Relaxed structures: P4/nmm BaHCl(001) on Pa-3 PtAs2(100)

2 cells of BaHCl(001) on 1 of PtAs2(100), with [1-10] along [010]; the film is strained by −3.0% and −3.0% in the plane and +3.6% along its normal. The learned potential PET-MAD placed the film on the substrate, for up to three pairs of terminations. DFT then relaxed up to 6 Å on each side of the interface, with the rest of the substrate held and the rest of the film rigid, and the same atoms of each slab alone.

The interface (32 As, 12 Ba, 12 Cl, 12 H and 16 Pt atoms), relaxed in r2SCAN+rVV10:
84
Lattice="5.9958 0 0 0 5.9958 0 0 0 60.48" pbc="T T F"
As 5.226 0.824 7.855
As 3.763 3.82 7.854
Pt 3.057 0.02 8.635
Pt 5.935 3.022 8.634
As 2.292 2.333 9.092
As 0.704 5.333 9.091
As 5.29 2.29 10.846
As 3.699 5.289 10.85
Pt 2.99 2.991 11.496
Pt 0.005 5.99 11.497
As 2.287 0.707 12.187
As 0.707 3.704 12.185
As 5.299 0.697 13.796
As 3.695 3.695 13.796
Pt 2.998 0 14.493
Pt 0 2.998 14.493
As 2.301 2.301 15.191
As 0.697 5.299 15.191
As 5.299 2.301 16.794
As 3.695 5.299 16.794
Pt 0 0 17.491
Pt 2.998 2.998 17.491
As 2.301 0.697 18.188
As 0.697 3.695 18.188
As 5.299 0.697 19.792
As 3.695 3.695 19.792
Pt 2.998 0 20.489
Pt 0 2.998 20.489
As 2.301 2.301 21.186
As 0.697 5.299 21.186
As 5.299 2.301 22.79
As 3.695 5.299 22.79
Pt 0 0 23.487
Pt 2.998 2.998 23.487
As 2.301 0.697 24.184
As 0.697 3.695 24.184
As 5.291 0.702 25.793
As 3.698 3.701 25.794
Pt 3.005 0 26.496
Pt 5.983 2.998 26.495
As 2.296 2.285 27.165
As 0.695 5.284 27.169
As 5.29 2.373 28.829
As 3.695 5.37 28.833
Pt 0.05 0.053 29.342
Pt 2.939 3.05 29.337
As 2.28 0.829 30.131
As 0.708 3.824 30.134
Cl 5.81 0.737 32.352
Cl 3.131 3.74 32.397
Ba 2.94 0.729 33.509
Ba 0.011 3.725 33.505
H 1.467 2.219 35.068
H 4.481 2.216 35.056
H 1.475 5.221 35.068
H 4.471 5.22 35.057
Ba 5.965 0.718 36.623
Ba 2.98 3.716 36.615
Cl 2.972 0.716 37.679
Cl 5.97 3.714 37.679
Cl 5.972 0.715 39.865
Cl 2.974 3.713 39.865
Ba 2.972 0.715 40.935
Ba 5.97 3.713 40.935
H 1.474 2.214 42.497
H 4.468 2.217 42.495
H 1.47 5.215 42.495
H 4.471 5.212 42.497
Ba 5.969 0.718 44.057
Ba 2.971 3.716 44.057
Cl 2.972 0.716 45.127
Cl 5.97 3.714 45.127
Cl 5.972 0.715 47.313
Cl 2.974 3.713 47.313
Ba 2.97 0.717 48.38
Ba 5.968 3.715 48.38
H 1.472 2.213 49.94
H 4.468 2.218 49.94
H 1.47 5.216 49.94
H 4.47 5.211 49.94
Ba 5.973 0.722 51.501
Ba 2.975 3.72 51.501
Cl 2.976 0.721 52.631
Cl 5.974 3.719 52.631

The strained slab of P4/nmm BaHCl(001) alone (12 Ba, 12 Cl and 12 H atoms), relaxed in r2SCAN+rVV10:
36
Lattice="5.9958 0 0 0 5.9958 0 0 0 33.6" pbc="T T F"
Cl 5.963 0.695 6.666
Cl 2.962 3.692 6.667
Ba 2.964 0.698 7.793
Ba 5.96 3.696 7.795
H 1.46 2.192 9.356
H 4.46 2.189 9.356
H 1.462 5.187 9.355
H 4.458 5.191 9.356
Ba 5.96 0.693 10.918
Ba 2.963 3.691 10.914
Cl 2.963 0.691 11.982
Cl 5.961 3.688 11.982
Cl 5.962 0.69 14.168
Cl 2.964 3.688 14.168
Ba 2.963 0.69 15.238
Ba 5.96 3.688 15.238
H 1.464 2.189 16.8
H 4.459 2.192 16.798
H 1.461 5.19 16.798
H 4.462 5.187 16.8
Ba 5.96 0.693 18.36
Ba 2.962 3.69 18.36
Cl 2.963 0.691 19.43
Cl 5.961 3.688 19.43
Cl 5.962 0.69 21.616
Cl 2.964 3.688 21.616
Ba 2.96 0.692 22.683
Ba 5.958 3.69 22.683
H 1.463 2.188 24.243
H 4.459 2.192 24.243
H 1.461 5.19 24.243
H 4.461 5.186 24.243
Ba 5.964 0.697 25.804
Ba 2.966 3.695 25.804
Cl 2.966 0.696 26.934
Cl 5.964 3.693 26.934
